Relaxed structures from a DFT study of the reaction C4H12NOSi* + H* → C4H13NOSi at a full inhibitor layer of bis(dimethylamino)dimethylsilane (bound by SiMe2(NMe2)2 + H* → SiC4H12N* + C2H7N; 3.1 per nm²) on amorphous Ta2O5 with 4.7 OH per nm²

They can include metastable forms and reference structures, such as a clean host or a free molecule. Learned potentials proposed many of the starting structures, and made any amorphous part.

A slab (C12H43N3O65Si3Ta24), relaxed in r2SCAN+rVV10 with the first 49 atoms held:
150
Lattice="11.1278 0 0 -0.443 11.4116 0 0 0 32.5" pbc="T T F"
H 3.724 9.519 6
H 2.882 7.387 6.176
O 2.842 9.295 6.318
O 2.924 6.495 6.567
H 0.595 9.244 6.573
H 1.854 0.684 7.546
O 0.745 9.534 7.479
H 6.773 5.905 7.679
O 9.882 7.999 7.74
O 7.698 6.181 7.752
O 4.599 10.291 7.785
O 2.536 0.328 8.125
O 4.84 5.154 8.054
Ta 2.679 9.712 8.248
Ta 3.183 6.081 8.387
O 7.596 0.341 8.471
O 9.711 10.951 8.577
H 5.228 4.593 8.747
O 1.61 5.16 8.701
O 10.525 2.332 8.774
O 10.202 5.142 8.752
Ta 9.133 6.652 8.841
O 3.209 7.957 8.753
Ta 5.841 0.005 9.033
O 1.934 2.64 8.963
Ta 10.502 9.309 9.037
O 4.866 1.625 9.154
Ta 9.224 1.087 9.33
Ta 0.371 3.85 9.551
O 7.918 2.576 9.663
O 1.227 9.525 9.707
Ta 3.028 1.444 9.814
O 8.508 8.423 9.819
O 3.427 10.754 9.916
O -0.254 7.551 10.129
O 3.652 5.793 10.381
O 8.093 5.995 10.474
O 5.946 4.169 10.618
O 5.814 10.594 10.649
Ta 7.89 4.029 10.814
O 9.86 3.814 10.904
O 9.649 0.663 11.041
O 5.704 8.032 10.97
O 10.435 9.963 11.014
O 1.763 1.004 11.234
O 3.557 2.826 11.165
O 1.224 3.877 11.188
Ta 7.494 7.897 11.373
O 2.809 8.551 11.393
Ta 4.347 9.539 11.515
Ta 4.32 4.616 11.563
Ta 0.794 8.395 11.6
Ta -0.235 11.402 12.23
O -0.048 2.026 12.525
O 7.762 9.379 12.47
O 3.791 11.142 12.522
O 7.999 3.524 12.588
O 1.395 6.833 12.584
Ta 1.934 2.732 12.71
O 1.015 9.999 12.693
O 10.294 8.063 12.807
O 2.907 4.627 12.945
O 9.968 5.443 12.913
O 5.364 5.532 12.89
Ta 10.055 3.59 12.966
O 7.689 6.809 12.993
O 4.855 8.922 13.294
O 3.543 2.278 13.68
O 9.676 11.092 13.704
O 1.586 0.875 13.781
O 0.761 3.928 13.807
Ta 3.428 0.347 14.07
Ta 9.644 6.915 14.105
Ta 1.796 5.822 14.207
Ta 8.19 10.097 14.218
O 6.596 11.063 14.225
Ta 6.488 5.916 14.348
O 9.422 3.098 14.706
O 2.861 7.251 14.906
O 8.614 8.384 14.94
O 2.853 10.019 14.913
O 0.115 6.45 15.015
Ta 4.173 8.632 14.98
O 8.323 5.589 15.101
O 6.23 4.256 15.25
O 5.598 7.179 15.307
O 4.735 0.755 15.459
H 3.086 3.937 15.51
O 2.586 4.753 15.611
Ta 7.956 3.568 15.789
O 7.303 1.851 15.98
Ta 6.384 0.09 16.081
H -0.102 10.518 16.117
O 5.171 9.685 16.197
O 7.943 10.636 16.238
H 10.583 8.876 16.616
C 10.627 9.915 16.94
H 2.399 0.624 17.001
H 0.435 4.115 17.101
H 10.135 1.488 17.343
H 10.398 6.728 17.4
H 4.926 3.113 17.526
O 8.552 3.985 17.493
H 6.919 8.558 17.519
Si 8.989 10.564 17.546
H 8.66 6.826 17.646
H 2.748 2.163 17.821
H 0.226 9.969 17.757
O 6.237 0.345 17.958
C 2.54 1.106 17.983
H 2.787 9.936 18.004
C 9.699 0.889 18.147
C 9.597 6.526 18.116
C 0.223 4.042 18.172
H 1.578 1.027 18.508
H 8.762 1.357 18.455
H 0.357 3.003 18.466
Si 9.666 4.719 18.531
C 5.184 2.922 18.572
C 7.081 8.776 18.573
N 3.589 0.473 18.748
H 6.192 3.314 18.734
H 0.981 4.643 18.683
N 8.244 9.614 18.761
H 10.393 0.922 18.99
Si 5.168 1.107 18.973
H 9.764 7.167 18.983
H 6.169 9.255 18.957
C 2.897 10.473 18.958
H 7.207 7.823 19.103
H 4.498 3.495 19.2
H 3.72 10.009 19.505
H 1.977 10.317 19.538
H 7.637 5.798 20.051
N 9.215 4.416 20.153
C 8.593 9.785 20.154
H 9.489 10.399 20.264
H 10.665 2.96 20.567
H 8.799 8.815 20.629
C 5.781 0.769 20.696
C 8 4.994 20.693
H 7.784 10.266 20.724
H 6.823 1.086 20.79
H 7.196 4.249 20.784
H 5.301 11.117 20.943
H 9.017 2.48 21.006
C 9.719 3.327 20.961
H 5.192 1.307 21.441
H 8.177 5.413 21.692
H 9.892 3.666 21.99
